Relaxed crystal structures

Ba4CaCu2O6(CO3) (Amm2), relaxed in r2SCAN:
{"group": "Amm2", "cell": {"a": 8.188, "b": 8.032, "c": 8.271}, "sites": [["Ba", "8f", 0.2333, 0.2479, 0], ["Ca", "2a", 0, 0, 0.254], ["Cu", "2a", 0, 0, 0.7511], ["Cu", "2b", 0.5, 0, 0.2671], ["C", "2b", 0.5, 0, 0.7776], ["O", "2a", 0, 0, 0.5295], ["O", "2a", 0, 0, 0.9748], ["O", "2b", 0.5, 0, 0.9341], ["O", "4c", 0.2812, 0, 0.264], ["O", "4c", 0.3625, 0, 0.702], ["O", "4d", 0, 0.2253, 0.7513]]}

Tl2Ba2CaCu2O8 (I4/mmm), relaxed in r2SCAN:
{"group": "I4/mmm", "cell": {"a": 3.846, "c": 29.989}, "sites": [["Tl", "4e", 0.5, 0.5, 0.2122], ["Ba", "4e", 0, 0, 0.1166], ["Ca", "2a", 0, 0, 0], ["Cu", "4e", 0.5, 0.5, 0.0504], ["O", "8g", 0, 0.5, 0.0519], ["O", "4e", 0.5, 0.5, 0.1455], ["O", "4e", 0.5, 0.5, 0.2804]]}

Tl2Ba2Ca2Cu3O10 (I4/mmm), relaxed in r2SCAN:
{"group": "I4/mmm", "cell": {"a": 3.842, "c": 36.345}, "sites": [["Tl", "4e", 0.5, 0.5, 0.2188], ["Ba", "4e", 0, 0, 0.1399], ["Ca", "4e", 0, 0, 0.0439], ["Cu", "2b", 0.5, 0.5, 0], ["Cu", "4e", 0.5, 0.5, 0.0852], ["O", "4c", 0, 0.5, 0], ["O", "8g", 0, 0.5, 0.0863], ["O", "4e", 0.5, 0.5, 0.1637], ["O", "4e", 0.5, 0.5, 0.2752]]}

Tl2Sr2CaCu2O8 (I4/mmm), relaxed in r2SCAN:
{"group": "I4/mmm", "cell": {"a": 3.788, "c": 28.829}, "sites": [["Tl", "4e", 0.5, 0.5, 0.2107], ["Sr", "4e", 0, 0, 0.116], ["Ca", "2a", 0, 0, 0], ["Cu", "4e", 0.5, 0.5, 0.0546], ["O", "8g", 0, 0.5, 0.0547], ["O", "4e", 0.5, 0.5, 0.1405], ["O", "4e", 0.5, 0.5, 0.2831]]}

Sr2CaBi2Cu2O8 (I4/mmm), relaxed in r2SCAN:
{"group": "I4/mmm", "cell": {"a": 3.713, "c": 31.382}, "sites": [["Bi", "4e", 0.5, 0.5, 0.1984], ["Sr", "4e", 0, 0, 0.1086], ["Ca", "2a", 0, 0, 0], ["Cu", "4e", 0.5, 0.5, 0.0493], ["O", "8g", 0, 0.5, 0.0507], ["O", "4e", 0.5, 0.5, 0.1337], ["O", "4e", 0.5, 0.5, 0.304]]}

Tl2Ba2CaPd2O8 (I4/mmm), relaxed in r2SCAN:
{"group": "I4/mmm", "cell": {"a": 3.973, "c": 29.808}, "sites": [["Tl", "4e", 0.5, 0.5, 0.2132], ["Ba", "4e", 0, 0, 0.1189], ["Ca", "2a", 0, 0, 0], ["Pd", "4e", 0.5, 0.5, 0.047], ["O", "8g", 0, 0.5, 0.0549], ["O", "4e", 0.5, 0.5, 0.1465], ["O", "4e", 0.5, 0.5, 0.2813]]}

TlBa2Ca2Cu3O9 (P4/mmm), relaxed in r2SCAN:
{"group": "P4/mmm", "cell": {"a": 3.8, "c": 15.941}, "sites": [["Tl", "1a", 0, 0, 0], ["Ba", "2h", 0.5, 0.5, 0.1665], ["Ca", "2h", 0.5, 0.5, 0.3962], ["Cu", "1b", 0, 0, 0.5], ["Cu", "2g", 0, 0, 0.2974], ["O", "2e", 0, 0.5, 0.5], ["O", "4i", 0, 0.5, 0.3048], ["O", "2g", 0, 0, 0.1301], ["O", "1c", 0.5, 0.5, 0]]}

Tl2CaPb2Cu2O8 (I4/mmm), relaxed in r2SCAN:
{"group": "I4/mmm", "cell": {"a": 3.815, "c": 29.014}, "sites": [["Tl", "4e", 0.5, 0.5, 0.2099], ["Pb", "4e", 0, 0, 0.1146], ["Ca", "2a", 0, 0, 0], ["Cu", "4e", 0.5, 0.5, 0.0543], ["O", "8g", 0, 0.5, 0.0541], ["O", "4e", 0.5, 0.5, 0.1409], ["O", "4e", 0.5, 0.5, 0.2803]]}

Tl2Ba2CaNi2O8 (I4/mmm), relaxed in r2SCAN:
{"group": "I4/mmm", "cell": {"a": 3.775, "c": 30.505}, "sites": [["Tl", "4e", 0.5, 0.5, 0.2122], ["Ba", "4e", 0, 0, 0.1171], ["Ca", "2a", 0, 0, 0], ["Ni", "4e", 0.5, 0.5, 0.0491], ["O", "8g", 0, 0.5, 0.0513], ["O", "4e", 0.5, 0.5, 0.1459], ["O", "4e", 0.5, 0.5, 0.2803]]}
